Relaxed structures: ErSb on In2AsP(001)

The contact is strained to fit the semiconductor's face, in one or more orientations, and the learned potential PET-MAD chose the terminations. DFT then relaxed each cell, with the semiconductor's middle held.

A periodic cell with two interfaces (As10Er11In17P10Sb6), relaxed in r2SCAN:
54
Lattice="4.2473 4.2479 0 -4.2473 4.2479 0 0.0315 -1.7522 40.3698" pbc="T T T"
As -2.124 4.248 1.5
As 2.124 4.248 1.5
In -2.124 2.124 3.049
In 2.124 2.124 3.049
P 0 2.124 4.501
P 0 6.372 4.501
In 0 0 5.954
In 0 4.248 5.954
As -2.124 4.248 7.501
As 2.124 4.248 7.501
In 2.126 2.147 9.04
In -2.121 2.085 9.078
P 0.038 2.067 10.538
P -0.032 6.318 10.539
In -3.576 4.184 11.839
In -0.655 4.183 11.837
Er -2.105 2.637 14.449
As 0.083 4.726 14.447
As -0.044 0.48 14.452
Er 2.144 2.608 14.486
Er 0.021 0.391 17.391
Sb -2.103 2.529 17.425
Sb 2.145 2.522 17.431
Er 0.021 4.639 17.384
Sb 0.022 0.371 20.505
Er -2.1 2.499 20.512
Er 2.147 2.497 20.522
Sb 0.025 4.619 20.493
Sb -2.099 2.486 23.58
Sb 2.15 2.485 23.583
Er 0.025 0.361 23.7
Er 0.026 4.607 23.661
P 0.026 4.609 26.411
P 0.027 0.365 26.511
Er -2.097 2.488 26.602
Er 2.151 2.489 26.603
In 0.029 4.566 29.017
Er 0.029 0.368 29.177
As -2.11 2.481 29.478
As 2.155 2.493 29.478
In -1.977 4.615 31.349
In 2.043 4.614 31.356
P 0.032 0.372 32.869
P 0.032 4.62 32.869
In 0.032 2.496 34.322
In 0.032 6.744 34.322
As -2.092 2.496 35.869
As 2.155 2.496 35.869
In -2.092 4.62 37.417
In 2.155 4.62 37.417
P 0.032 0.372 38.87
P 0.032 4.62 38.87
In 0.032 2.496 40.323
In 0.032 6.744 40.323
